Relaxed point defects in CuBS2 (I-42d)

Each is one defect in a periodic cell, named by the atoms that it adds and removes. Nearby atoms may have rearranged, and its site needn't be the most stable one. Unless it was free, the lattice is the bulk crystal's, which may come from another functional.

One S vacancy (B16Cu16S31, charge +2), loosely relaxed in r2SCAN+rVV10:
63
Lattice="-9.9456 0 0 0 -9.9456 0 -4.9728 -4.9728 9.0175" pbc="T T T"
Cu -0.04 -4.893 0.018
B -7.455 -2.498 0.026
B -2.529 -2.492 0.004
S -3.454 -8.695 1.134
S -6.491 -6.254 1.135
S -1.54 -6.164 1.093
S -8.437 -3.722 1.127
S -3.513 -3.728 1.127
S -6.492 -1.187 1.117
S -1.541 -1.285 1.156
Cu -5.02 -7.537 2.248
B -7.458 -4.957 2.23
Cu -10.005 -2.576 2.227
B -2.5 -9.963 2.259
B -2.533 -4.977 2.251
Cu -4.969 -2.442 2.266
Cu -10.189 -7.289 2.444
B -7.213 -10.449 2.676
S -8.838 -10.939 3.313
S -11.157 -8.99 3.34
S -8.679 -5.986 3.348
S -3.722 -10.921 3.413
S -6.225 -9.061 3.448
S -3.767 -5.982 3.368
S -11.213 -4.028 3.393
S -6.213 -4 3.365
Cu -7.464 -12.325 4.369
Cu -12.393 -7.454 4.457
Cu -7.433 -7.468 4.484
B -9.918 -4.99 4.493
B -4.975 -4.988 4.506
Cu -12.423 -2.492 4.5
B -9.964 -9.921 4.563
B -4.909 -9.938 4.575
S -10.917 -11.196 5.628
S -5.941 -11.191 5.641
S -8.957 -8.688 5.637
S -10.915 -6.204 5.635
S -5.94 -6.232 5.633
S -8.898 -3.731 5.599
S -3.98 -3.739 5.63
S -3.929 -8.69 5.677
B -4.983 -12.463 6.713
B -9.878 -12.436 6.705
Cu -7.45 -9.934 6.743
Cu -12.435 -10.028 6.84
B -9.949 -7.453 6.767
B -4.943 -7.442 6.784
Cu -12.402 -4.952 6.763
Cu -7.421 -4.98 6.796
S -11.196 -13.334 7.838
S -6.191 -13.387 7.93
S -13.779 -11.43 7.942
S -8.691 -11.446 7.862
S -11.198 -8.441 7.905
S -6.236 -8.413 7.88
S -8.73 -6.462 7.893
S -13.645 -6.436 7.922
B -12.202 -11.981 8.632
Cu -5.21 -5.127 8.831
Cu -9.955 -14.842 9.013
B -7.473 -12.414 9.016
Cu -9.94 -9.971 9.004

One S vacancy (B16Cu16S31, charge -2), loosely relaxed in r2SCAN+rVV10:
63
Lattice="-9.9456 0 0 0 -9.9456 0 -4.9728 -4.9728 9.0175" pbc="T T T"
Cu -5.083 -9.903 0.03
Cu -5.027 -5.004 0.05
Cu -0.078 -4.972 0.014
B -2.523 -2.46 0.044
B -2.497 -7.442 0.062
B -7.477 -2.449 0.067
S -3.505 -8.704 1.14
S -6.609 -6.242 1.127
S -8.479 -3.721 1.137
S -1.507 -1.199 1.082
S -1.507 -6.245 1.205
S -3.507 -3.72 1.15
S -6.56 -1.208 1.203
Cu -8.227 -8.376 1.545
Cu -5.084 -7.503 2.241
B -2.517 -4.995 2.245
Cu -10.004 -2.459 2.241
B -2.472 -9.952 2.261
B -7.511 -4.985 2.269
Cu -5.019 -2.453 2.264
B -7.591 -9.986 2.46
S -11.109 -8.962 3.265
S -8.786 -5.993 3.316
S -3.73 -10.915 3.412
S -3.785 -5.978 3.377
S -11.225 -4.002 3.383
S -6.253 -3.996 3.386
S -8.742 -11.042 3.526
S -6.238 -9.041 3.465
Cu -2.444 -7.515 4.425
B -9.994 -9.971 4.493
Cu -7.518 -7.454 4.454
B -9.976 -5.015 4.496
B -5.008 -4.977 4.509
Cu -2.489 -2.49 4.504
B -4.957 -9.921 4.558
Cu -7.481 -2.584 4.604
S -6.004 -11.169 5.635
S -9.013 -8.688 5.643
S -3.991 -8.633 5.647
S -10.985 -6.232 5.633
S -4.039 -3.7 5.625
S -10.963 -11.177 5.654
S -5.998 -6.196 5.654
S -9.019 -3.791 5.692
Cu -12.403 -9.848 6.725
B -9.987 -12.431 6.783
B -5.036 -12.365 6.755
Cu -7.508 -9.921 6.77
B -9.981 -7.448 6.785
B -5.003 -7.415 6.8
Cu -12.482 -4.957 6.773
Cu -7.452 -4.944 6.822
S -13.735 -11.312 7.755
S -11.281 -13.348 7.888
S -8.721 -11.449 7.904
S -11.212 -8.418 7.943
S -6.269 -8.418 7.905
S -8.757 -6.456 7.923
S -6.196 -13.392 7.959
S -13.724 -6.433 7.967
Cu -14.194 -14.299 8.766
B -12.718 -12.437 8.866

One S vacancy (B16Cu16S31, charge +1, atomic moments summing to 0.5 μB), loosely relaxed in r2SCAN+rVV10:
63
Lattice="-9.9456 0 0 0 -9.9456 0 -4.9728 -4.9728 9.0175" pbc="T T T"
B -2.502 -7.444 0.002
Cu -4.981 -4.983 0.004
B -7.467 -2.504 0.014
S -3.458 -8.699 1.138
S -6.499 -6.248 1.12
S -1.529 -6.165 1.083
S -8.442 -3.736 1.119
S -3.486 -3.725 1.11
S -6.494 -1.202 1.116
S -1.518 -1.271 1.152
Cu -5.016 -7.502 2.239
B -7.449 -4.986 2.222
B -2.512 -4.969 2.244
Cu -9.988 -2.56 2.236
Cu -4.946 -2.451 2.247
B -2.487 -9.956 2.257
Cu -10.14 -7.325 2.378
B -7.253 -10.375 2.606
S -11.139 -8.988 3.339
S -6.211 -3.997 3.347
S -8.789 -10.978 3.362
S -3.721 -10.912 3.407
S -6.238 -9.042 3.41
S -8.694 -5.98 3.352
S -3.755 -5.965 3.362
S -11.207 -4.022 3.394
Cu -12.382 -7.445 4.449
Cu -7.438 -7.464 4.483
B -9.932 -4.996 4.506
B -4.97 -4.968 4.502
Cu -12.424 -2.488 4.503
Cu -7.451 -2.463 4.458
B -9.947 -9.94 4.559
B -4.934 -9.933 4.555
S -10.927 -11.188 5.64
S -5.943 -11.184 5.641
S -8.953 -8.692 5.641
S -3.97 -8.641 5.622
S -10.923 -6.21 5.642
S -5.959 -6.201 5.627
S -8.932 -3.737 5.625
S -3.985 -3.727 5.636
Cu -12.431 -9.9 6.717
B -9.935 -12.447 6.753
B -4.954 -12.419 6.752
Cu -7.462 -9.953 6.754
B -9.944 -7.453 6.773
B -4.966 -7.425 6.765
Cu -12.412 -4.948 6.768
Cu -7.423 -4.948 6.803
S -13.682 -11.393 7.847
S -11.226 -13.361 7.899
S -6.183 -13.372 7.934
S -8.713 -11.455 7.878
S -11.195 -8.441 7.902
S -6.223 -8.423 7.873
S -8.711 -6.464 7.895
S -13.657 -6.435 7.911
B -12.399 -12.275 8.873
Cu -5.146 -5.067 8.883
Cu -9.95 -14.867 9.005
Cu -4.98 -9.919 8.983
B -7.471 -7.464 9.014

One S vacancy (B16Cu16S31, charge -1, atomic moments summing to 0.7 μB), loosely relaxed in r2SCAN+rVV10:
63
Lattice="-9.9456 0 0 0 -9.9456 0 -4.9728 -4.9728 9.0175" pbc="T T T"
Cu -5.058 -9.933 0.017
Cu -4.99 -4.985 0.001
Cu -0.083 -4.975 0.008
B -7.494 -2.459 0.037
B -2.523 -2.46 0.034
B -2.485 -7.461 0.058
S -3.502 -8.716 1.13
S -6.56 -6.229 1.112
S -8.477 -3.728 1.123
S -3.51 -3.714 1.145
S -1.503 -1.2 1.075
S -1.514 -6.248 1.197
S -6.568 -1.204 1.175
Cu -8.394 -8.179 1.819
B -2.471 -9.952 2.246
Cu -5.035 -7.477 2.231
B -7.492 -4.978 2.249
B -2.52 -4.993 2.237
Cu -10.011 -2.478 2.225
Cu -5.016 -2.441 2.263
B -7.567 -9.996 2.385
S -11.109 -8.961 3.266
S -8.774 -6 3.284
S -3.731 -10.909 3.408
S -6.235 -9.024 3.41
S -3.779 -5.966 3.382
S -11.228 -4.003 3.377
S -6.256 -3.988 3.376
S -8.754 -11.012 3.469
Cu -7.521 -7.475 4.409
Cu -2.453 -7.517 4.425
B -9.996 -9.962 4.497
B -4.973 -9.939 4.548
B -9.996 -5.023 4.49
B -5.012 -4.974 4.504
Cu -2.494 -2.491 4.504
Cu -7.497 -2.55 4.578
S -5.997 -11.182 5.646
S -9.007 -8.697 5.641
S -4.01 -8.634 5.639
S -10.991 -6.234 5.629
S -6.018 -6.199 5.633
S -4.034 -3.711 5.627
S -10.968 -11.18 5.654
S -9.021 -3.785 5.668
Cu -12.448 -9.875 6.725
B -10 -12.438 6.787
B -5.018 -12.396 6.77
Cu -7.509 -9.933 6.77
B -9.984 -7.451 6.773
B -5.026 -7.41 6.79
Cu -12.488 -4.963 6.789
Cu -7.455 -4.932 6.814
S -13.721 -11.362 7.815
S -11.285 -13.38 7.924
S -8.715 -11.478 7.895
S -11.227 -8.422 7.921
S -6.27 -8.42 7.899
S -8.753 -6.466 7.905
S -6.16 -13.424 7.985
S -13.736 -6.422 7.971
Cu -14.114 -14.28 8.948
B -12.657 -12.438 8.969

One Cu vacancy (B16Cu15S32, charge -1), loosely relaxed in r2SCAN+rVV10:
63
Lattice="-9.9456 0 0 0 -9.9456 0 -4.9728 -4.9728 9.0175" pbc="T T T"
B -7.467 -7.476 0.016
B -2.471 -2.472 0.022
S -8.458 -8.739 1.054
S -3.471 -8.694 1.123
S -6.473 -6.211 1.126
S -1.509 -6.204 1.131
S -8.431 -3.729 1.127
S -3.475 -3.727 1.124
S -6.471 -1.24 1.119
S -1.471 -1.195 1.05
B -2.471 -9.975 2.208
B -7.47 -9.922 2.212
Cu -9.927 -7.482 2.21
Cu -4.975 -7.458 2.245
Cu -9.975 -2.468 2.212
B -7.455 -4.978 2.252
B -2.49 -4.968 2.253
Cu -4.993 -2.497 2.25
S -8.707 -10.927 3.361
S -3.733 -10.926 3.369
S -11.196 -8.967 3.356
S -6.22 -8.964 3.371
S -8.713 -5.961 3.373
S -3.738 -5.945 3.392
S -11.187 -3.987 3.374
S -6.219 -4.004 3.392
Cu -7.458 -12.422 4.496
B -9.947 -9.946 4.48
B -4.973 -9.946 4.507
Cu -7.452 -7.451 4.501
Cu -2.484 -7.459 4.499
B -9.944 -4.973 4.509
B -4.974 -4.975 4.537
Cu -2.49 -2.484 4.5
S -10.912 -11.193 5.619
S -5.954 -11.19 5.636
S -8.975 -8.693 5.619
S -3.997 -8.689 5.64
S -10.934 -6.208 5.636
S -8.951 -3.73 5.642
S -5.956 -6.216 5.657
S -3.988 -3.723 5.653
Cu -12.435 -9.956 6.725
Cu -7.478 -9.946 6.731
B -9.939 -12.434 6.765
B -4.994 -12.446 6.801
B -9.952 -7.462 6.762
B -4.955 -7.45 6.807
Cu -12.466 -5.011 6.781
Cu -7.435 -4.94 6.801
S -11.196 -13.414 7.88
S -8.701 -11.451 7.884
S -13.668 -11.447 7.883
S -11.201 -8.451 7.878
S -6.234 -8.457 7.891
S -8.705 -6.491 7.882
S -6.169 -13.434 7.966
S -13.723 -6.457 7.957
B -7.439 -12.444 8.998
Cu -14.913 -9.943 9.015
Cu -9.944 -9.942 9.007
B -12.446 -7.447 8.991
Cu -9.939 -4.967 9

One B vacancy (B15Cu16S32, charge -3), loosely relaxed in r2SCAN+rVV10:
63
Lattice="-9.9456 0 0 0 -9.9456 0 -4.9728 -4.9728 9.0175" pbc="T T T"
Cu -9.942 -9.94 0.008
B -7.474 -7.498 0.01
B -2.464 -2.453 0.011
S -8.416 -8.721 1.143
S -3.53 -8.671 1.092
S -6.477 -6.211 1.117
S -1.511 -6.211 1.12
S -8.433 -3.737 1.12
S -3.457 -3.722 1.124
S -6.418 -1.275 1.085
S -1.52 -1.219 1.147
B -7.422 -10.063 2.261
B -2.524 -9.839 2.258
Cu -9.994 -7.532 2.263
Cu -4.987 -7.435 2.277
B -7.474 -4.99 2.251
B -2.469 -4.967 2.253
Cu -4.982 -2.521 2.274
Cu -9.904 -2.424 2.268
S -8.636 -10.882 3.344
S -11.258 -9.016 3.348
S -3.76 -10.922 3.382
S -6.199 -8.978 3.38
S -8.717 -5.977 3.365
S -3.722 -5.945 3.398
S -11.18 -3.977 3.359
S -6.238 -4.012 3.395
Cu -12.418 -12.412 4.53
Cu -7.481 -12.401 4.462
B -4.973 -9.948 4.521
Cu -12.397 -7.476 4.464
Cu -7.48 -7.483 4.54
B -9.943 -4.975 4.503
B -4.975 -4.979 4.512
S -10.917 -6.192 5.636
S -5.941 -6.234 5.624
S -8.972 -3.738 5.631
S -4.007 -3.713 5.628
S -10.89 -11.268 5.663
S -5.977 -11.176 5.656
S -3.965 -8.709 5.655
S -9.012 -8.62 5.671
Cu -12.362 -9.985 6.74
Cu -7.548 -9.917 6.733
Cu -12.467 -4.986 6.729
Cu -7.445 -4.972 6.718
B -10.066 -12.474 6.757
B -4.986 -12.419 6.768
B -4.961 -7.483 6.769
B -9.829 -7.417 6.764
S -11.231 -13.479 7.931
S -6.233 -13.412 7.896
S -13.681 -11.462 7.894
S -8.732 -11.481 7.873
S -11.17 -8.413 7.877
S -6.225 -8.442 7.897
S -13.676 -6.493 7.897
S -8.666 -6.419 7.932
B -7.498 -12.42 9.011
Cu -9.934 -9.935 8.993
Cu -4.971 -9.944 9.01
B -12.396 -7.481 9.016
Cu -9.943 -4.971 9.015

One B vacancy (B15Cu16S32, charge -2, atomic moments summing to 0.8 μB), loosely relaxed in r2SCAN+rVV10:
63
Lattice="-9.9456 0 0 0 -9.9456 0 -4.9728 -4.9728 9.0175" pbc="T T T"
Cu -9.944 -9.941 0.006
B -7.477 -7.491 0.018
B -2.472 -2.458 0.002
Cu -4.975 -0.003 0.002
S -8.431 -8.713 1.15
S -3.528 -8.675 1.089
S -6.479 -6.205 1.12
S -1.508 -6.205 1.126
S -8.438 -3.734 1.123
S -3.46 -3.722 1.118
S -6.435 -1.273 1.09
S -1.527 -1.223 1.138
B -7.436 -10.03 2.264
B -2.526 -9.849 2.253
Cu -10.007 -7.524 2.281
Cu -4.985 -7.437 2.272
B -7.473 -4.987 2.257
B -2.476 -4.958 2.255
Cu -4.983 -2.518 2.259
Cu -9.904 -2.436 2.252
S -8.636 -10.918 3.337
S -11.241 -9.04 3.341
S -3.758 -10.929 3.379
S -6.202 -8.977 3.379
S -8.721 -5.97 3.37
S -3.724 -5.947 3.395
S -11.185 -3.968 3.364
S -6.233 -4.007 3.391
Cu -12.388 -7.499 4.438
Cu -7.462 -12.406 4.474
B -4.971 -9.952 4.515
Cu -7.481 -7.478 4.537
B -9.947 -4.969 4.507
B -4.973 -4.974 4.513
Cu -12.395 -12.4 4.55
S -3.964 -8.707 5.645
S -10.92 -6.201 5.627
S -5.942 -6.231 5.619
S -8.975 -3.733 5.635
S -3.998 -3.709 5.626
S -10.884 -11.256 5.683
S -5.972 -11.173 5.661
S -8.99 -8.631 5.675
Cu -7.529 -9.919 6.747
Cu -12.462 -4.987 6.723
Cu -7.444 -4.974 6.72
B -10.055 -12.472 6.773
B -4.984 -12.422 6.767
Cu -12.377 -9.996 6.75
B -4.958 -7.471 6.764
B -9.843 -7.42 6.754
S -11.238 -13.476 7.936
S -6.229 -13.411 7.894
S -13.683 -11.46 7.894
S -8.726 -11.484 7.879
S -11.171 -8.417 7.874
S -6.217 -8.44 7.891
S -13.676 -6.485 7.893
S -8.679 -6.42 7.925
B -7.491 -12.421 9.015
Cu -9.936 -9.937 8.992
Cu -4.969 -9.945 9.012
B -12.409 -7.477 9.012

One interstitial S atom (B16Cu16S33, charge -2), loosely relaxed in r2SCAN+rVV10:
65
Lattice="-9.9456 0 0 0 -9.9456 0 -4.9728 -4.9728 9.0175" pbc="T T T"
B -7.47 -7.462 0.046
B -2.54 -7.496 0.025
Cu -4.939 -4.981 0.05
Cu -4.977 -0.013 0.015
B -7.44 -2.536 0.09
Cu -0.049 -0.069 0.065
B -2.624 -2.368 0.409
S -0.997 -3.352 0.515
S -1.457 -6.28 1.025
S -8.448 -8.712 1.148
S -3.597 -8.6 1.17
S -6.431 -6.271 1.173
S -8.276 -3.852 1.183
S -6.476 -1.23 1.175
S -3.59 -3.716 1.337
S -1.667 -0.989 1.368
B -1.892 -4.503 1.709
Cu -9.927 -7.416 2.246
B -7.451 -9.924 2.297
B -7.356 -5.029 2.32
B -2.6 -9.719 2.35
Cu -5.004 -7.401 2.409
Cu -9.675 -2.619 2.43
Cu -5.074 -2.424 2.427
S -8.742 -10.87 3.401
S -3.729 -10.858 3.414
S -6.213 -8.976 3.433
S -11.223 -8.83 3.423
S -8.673 -5.994 3.438
S -3.768 -5.898 3.441
S -11.113 -4.005 3.479
S -6.231 -4.018 3.478
Cu -7.562 -12.415 4.519
B -10.05 -9.913 4.513
B -4.923 -9.945 4.541
Cu -12.385 -7.272 4.524
Cu -2.517 -2.492 4.488
Cu -7.423 -7.477 4.572
B -9.9 -5.003 4.576
B -4.93 -4.983 4.551
S -5.842 -11.346 5.53
S -3.834 -8.712 5.544
S -10.971 -11.218 5.638
S -9.045 -8.749 5.638
S -5.883 -6.133 5.647
S -10.871 -6.209 5.746
S -8.945 -3.758 5.718
S -3.909 -3.768 5.685
Cu -7.569 -10.375 6.527
B -4.933 -7.567 6.558
B -10 -12.481 6.795
B -4.909 -12.505 6.779
Cu -12.412 -9.95 6.815
B -9.906 -7.495 6.847
Cu -7.447 -5.047 6.825
S -6.443 -8.484 6.896
Cu -12.494 -5.109 6.864
S -6.232 -13.458 7.919
S -11.247 -13.446 7.914
S -13.678 -11.458 7.9
S -8.771 -11.493 7.911
S -11.165 -8.457 7.957
S -13.746 -6.61 7.969
S -8.65 -6.52 7.993
Cu -5.517 -10.109 8.221

One interstitial S atom (B16Cu16S33, charge -1, atomic moments summing to 0.8 μB), loosely relaxed in r2SCAN+rVV10:
65
Lattice="-9.9456 0 0 0 -9.9456 0 -4.9728 -4.9728 9.0175" pbc="T T T"
Cu -4.975 -9.955 0.02
B -2.528 -7.51 0.031
Cu -4.959 -4.996 0.044
B -7.461 -7.474 0.055
B -7.445 -2.531 0.082
Cu -0.04 -0.065 0.058
S -1.057 -3.37 0.426
B -2.683 -2.374 0.401
S -1.448 -6.286 1.039
S -8.445 -8.722 1.157
S -3.573 -8.629 1.185
S -6.456 -6.258 1.178
S -8.315 -3.803 1.201
S -6.479 -1.225 1.17
S -3.619 -3.727 1.341
S -1.656 -1.021 1.348
B -1.93 -4.532 1.714
B -7.447 -9.93 2.307
Cu -9.914 -7.422 2.255
B -7.39 -5.01 2.321
Cu -9.863 -2.447 2.306
B -2.568 -9.748 2.378
Cu -5.012 -7.416 2.395
Cu -5.093 -2.42 2.427
S -8.723 -10.887 3.42
S -3.723 -10.876 3.424
S -11.196 -8.852 3.429
S -8.679 -5.987 3.438
S -3.771 -5.912 3.426
S -11.122 -3.987 3.445
S -6.213 -8.975 3.451
S -6.243 -4.021 3.478
Cu -7.539 -12.418 4.532
B -10.015 -9.917 4.529
B -4.916 -9.949 4.544
Cu -12.368 -7.274 4.503
B -4.942 -5.004 4.528
Cu -2.499 -2.493 4.503
Cu -7.42 -7.455 4.599
B -9.9 -4.988 4.557
S -3.82 -8.707 5.538
S -5.847 -11.333 5.554
S -10.948 -11.213 5.649
S -9.019 -8.737 5.658
S -10.871 -6.201 5.732
S -5.883 -6.158 5.655
S -8.946 -3.752 5.709
S -3.923 -3.779 5.664
Cu -7.577 -10.353 6.542
B -4.876 -7.544 6.576
B -9.987 -12.478 6.8
B -4.908 -12.521 6.768
Cu -12.407 -9.952 6.808
B -9.918 -7.487 6.848
Cu -12.477 -5.075 6.84
Cu -7.446 -5.043 6.819
S -6.38 -8.495 6.997
S -6.227 -13.461 7.918
S -11.231 -13.446 7.923
S -13.647 -11.494 7.877
S -8.761 -11.502 7.934
S -11.173 -8.46 7.957
S -13.732 -6.585 7.952
S -8.656 -6.515 7.986
Cu -5.464 -10.155 8.258

One interstitial B atom (B17Cu16S32, charge +3), relaxed in r2SCAN+rVV10:
65
Lattice="-9.9456 0 0 0 -9.9456 0 -4.9728 -4.9728 9.0175" pbc="T T T"
Cu -9.92 -9.896 0.018
B -2.487 -7.486 0.031
B -7.462 -7.447 0.015
Cu -0.009 -4.972 0.018
B -7.602 -2.433 0.057
S -3.434 -3.633 1.018
S -3.47 -8.719 1.127
S -6.475 -6.198 1.137
S -6.562 -1.166 1.11
S -1.446 -1.208 1.135
S -8.436 -8.679 1.154
S -1.504 -6.225 1.161
S -8.468 -3.728 1.151
Cu -4.991 -2.385 2.041
Cu -5.033 -7.542 2.221
B -2.487 -9.953 2.258
B -7.5 -9.919 2.317
Cu -9.907 -7.434 2.287
B -7.441 -4.95 2.28
Cu -9.995 -2.529 2.272
B -2.259 -5.496 2.695
S -8.732 -10.951 3.399
S -3.738 -10.949 3.366
S -11.192 -8.974 3.366
S -6.224 -8.982 3.421
S -3.867 -6.001 3.368
S -8.674 -5.928 3.411
S -11.223 -4.081 3.431
S -6.182 -3.942 3.353
Cu -2.507 -7.401 4.395
Cu -7.452 -12.429 4.513
B -9.965 -9.965 4.491
B -4.955 -9.964 4.523
Cu -7.45 -7.456 4.509
B -9.9 -4.951 4.532
Cu -12.424 -2.488 4.501
B -5.004 -4.927 4.566
S -10.937 -11.181 5.639
S -5.944 -11.182 5.642
S -8.966 -8.712 5.6
S -3.943 -8.675 5.638
S -10.961 -6.18 5.586
S -3.993 -3.711 5.649
S -5.978 -6.215 5.66
S -8.957 -3.722 5.664
B -9.969 -7.437 6.526
Cu -12.457 -9.991 6.747
Cu -7.457 -9.938 6.75
Cu -7.382 -4.85 6.687
B -9.949 -12.423 6.766
B -4.97 -12.413 6.778
B -4.957 -7.45 6.762
Cu -12.449 -4.959 6.763
S -11.217 -13.383 7.872
S -6.198 -13.394 7.929
S -8.669 -11.468 7.875
S -13.691 -11.445 7.922
S -6.195 -8.445 7.871
S -11.192 -8.343 7.935
S -8.807 -6.528 7.895
S -13.705 -6.445 7.882
Cu -9.978 -10.018 8.931
Cu -9.972 -14.836 9.01
B -9.687 -7.798 8.995
B -7.283 -7.395 8.995

One interstitial B atom (B17Cu16S32, charge +2, atomic moments summing to 0.7 μB), loosely relaxed in r2SCAN+rVV10:
65
Lattice="-9.9456 0 0 0 -9.9456 0 -4.9728 -4.9728 9.0175" pbc="T T T"
Cu -5.023 -9.881 0.006
B -2.487 -7.488 0.024
B -7.472 -7.439 0.01
Cu -0.007 -4.968 0.009
B -4.722 -2.807 0.068
B -7.59 -2.423 0.072
S -3.355 -3.685 0.991
S -8.464 -8.657 1.147
S -3.47 -8.721 1.121
S -6.48 -6.183 1.12
S -6.59 -1.162 1.146
S -1.45 -1.215 1.119
S -1.495 -6.239 1.159
S -8.48 -3.722 1.156
Cu -5.002 -2.438 2.101
B -2.487 -9.959 2.248
Cu -5.049 -7.544 2.201
B -7.534 -9.915 2.294
Cu -9.921 -7.428 2.299
B -7.449 -4.947 2.272
Cu -10.013 -2.526 2.285
B -2.257 -5.499 2.687
S -3.737 -10.951 3.351
S -8.749 -10.939 3.404
S -11.197 -8.979 3.369
S -6.238 -8.979 3.408
S -3.875 -6 3.35
S -8.674 -5.927 3.41
S -11.22 -4.094 3.441
S -6.187 -3.955 3.356
Cu -2.493 -7.375 4.383
Cu -7.453 -12.424 4.505
B -9.969 -9.957 4.509
B -4.952 -9.957 4.498
Cu -7.449 -7.452 4.505
B -9.898 -4.957 4.545
Cu -12.417 -2.484 4.493
B -5.002 -4.934 4.562
S -5.935 -11.182 5.626
S -8.967 -8.704 5.612
S -3.935 -8.674 5.615
S -10.944 -6.189 5.602
S -3.986 -3.713 5.643
S -10.939 -11.18 5.65
S -5.975 -6.208 5.655
S -8.952 -3.717 5.664
B -9.954 -7.437 6.597
Cu -7.454 -9.947 6.729
B -4.943 -7.451 6.743
Cu -7.41 -4.885 6.721
B -9.95 -12.425 6.771
B -4.964 -12.41 6.766
Cu -12.431 -9.943 6.777
Cu -12.439 -4.966 6.76
S -6.179 -8.445 7.842
S -11.218 -13.385 7.881
S -6.203 -13.39 7.91
S -8.669 -11.466 7.872
S -13.685 -11.433 7.903
S -11.192 -8.344 7.938
S -8.789 -6.512 7.893
S -13.699 -6.45 7.88
Cu -9.951 -9.992 8.933
Cu -14.903 -14.869 9.014
B -7.293 -7.425 8.977

S in place of one Cu atom (B16Cu15S33, charge +1), loosely relaxed in r2SCAN+rVV10:
64
Lattice="-9.9456 0 0 0 -9.9456 0 -4.9728 -4.9728 9.0175" pbc="T T T"
B -2.558 -7.435 0.04
Cu -0.014 -4.97 0.013
B -7.43 -2.569 0.008
B -2.551 -2.533 0.022
S -3.508 -8.702 1.143
S -6.414 -6.154 1.141
S -1.545 -6.197 1.137
S -3.522 -3.77 1.141
S -8.442 -3.74 1.141
S -1.588 -1.289 1.068
S -6.482 -1.245 1.115
S -8.292 -8.506 1.221
B -2.51 -9.997 2.214
Cu -10.018 -2.493 2.187
B -7.412 -10.041 2.342
Cu -5 -7.471 2.287
Cu -9.981 -7.421 2.261
B -7.455 -4.959 2.267
B -2.519 -4.977 2.283
Cu -5.004 -2.511 2.261
S -8.74 -10.962 3.348
S -11.194 -8.995 3.329
S -3.743 -10.955 3.375
S -6.222 -8.997 3.413
S -8.703 -5.951 3.39
S -3.75 -5.965 3.419
S -11.203 -3.995 3.381
S -6.229 -4.003 3.409
B -4.963 -9.982 4.509
B -9.952 -9.949 4.488
Cu -7.45 -7.451 4.507
Cu -2.481 -7.5 4.486
B -9.962 -4.977 4.514
B -4.982 -4.98 4.54
Cu -7.474 -2.483 4.495
Cu -2.493 -2.491 4.504
S -10.92 -11.197 5.614
S -5.973 -11.195 5.633
S -8.978 -8.701 5.607
S -4.014 -8.722 5.615
S -10.944 -6.22 5.625
S -8.958 -3.734 5.638
S -5.968 -6.216 5.677
S -4.002 -3.719 5.654
B -9.941 -12.432 6.749
Cu -12.44 -9.955 6.712
Cu -7.498 -9.951 6.732
B -9.962 -7.472 6.746
B -4.982 -12.411 6.757
B -5.011 -7.519 6.768
Cu -7.488 -4.968 6.812
Cu -12.432 -4.941 6.772
S -13.57 -6.643 7.791
S -11.184 -13.381 7.891
S -6.323 -13.35 7.887
S -13.683 -11.421 7.891
S -8.715 -11.445 7.874
S -11.176 -8.492 7.877
S -6.26 -8.479 7.898
S -8.742 -6.511 7.885
S -14.393 -14.51 8.954
B -12.338 -12.299 8.981
Cu -9.92 -9.945 8.989
Cu -9.951 -4.968 8.999

S in place of one B atom (B15Cu16S33, charge +3), loosely relaxed in r2SCAN+rVV10:
64
Lattice="-9.9456 0 0 0 -9.9456 0 -4.9728 -4.9728 9.0175" pbc="T T T"
B -7.468 -7.452 0.028
B -2.474 -2.488 0.026
S -8.429 -8.716 1.124
S -3.517 -8.661 1.086
S -6.473 -6.207 1.134
S -1.519 -6.186 1.106
S -8.414 -3.759 1.104
S -3.467 -3.731 1.127
S -6.426 -1.266 1.096
S -1.507 -1.23 1.127
B -2.581 -9.969 2.169
B -7.38 -9.942 2.18
Cu -4.99 -7.452 2.25
Cu -9.955 -7.429 2.199
Cu -9.942 -2.57 2.182
Cu -4.976 -2.522 2.248
B -7.447 -4.988 2.268
B -2.496 -4.97 2.259
S -8.577 -11.095 3.181
S -11.394 -8.788 3.16
S -3.742 -10.931 3.375
S -6.223 -8.978 3.379
S -8.715 -5.958 3.377
S -3.751 -5.951 3.379
S -11.195 -3.999 3.387
S -6.215 -3.998 3.391
S -10.007 -9.914 4.503
B -4.972 -9.947 4.509
Cu -7.446 -7.435 4.481
Cu -2.494 -7.416 4.517
B -9.939 -4.974 4.518
B -4.969 -4.972 4.518
Cu -7.45 -2.481 4.489
Cu -2.499 -2.486 4.501
S -5.948 -11.193 5.638
S -3.986 -8.694 5.634
S -10.911 -6.214 5.644
S -5.944 -6.221 5.629
S -8.949 -3.733 5.644
S -3.987 -3.729 5.64
S -11.066 -11.349 5.839
S -8.78 -8.542 5.836
Cu -7.427 -4.971 6.741
B -9.914 -12.526 6.85
B -4.976 -12.445 6.768
Cu -7.418 -9.951 6.802
Cu -12.481 -9.949 6.8
B -4.966 -7.457 6.762
B -9.935 -7.381 6.844
Cu -12.459 -4.998 6.753
S -11.233 -13.458 7.916
S -6.217 -13.418 7.891
S -13.695 -11.464 7.912
S -8.714 -11.458 7.896
S -11.172 -8.433 7.892
S -6.202 -8.432 7.908
S -13.678 -6.484 7.897
S -8.659 -6.432 7.929
B -7.449 -12.423 8.996
Cu -14.912 -9.935 9.011
Cu -9.943 -9.942 9.014
B -12.425 -7.469 8.994
Cu -9.95 -4.967 9.002
Cu -4.968 -4.969 9.011
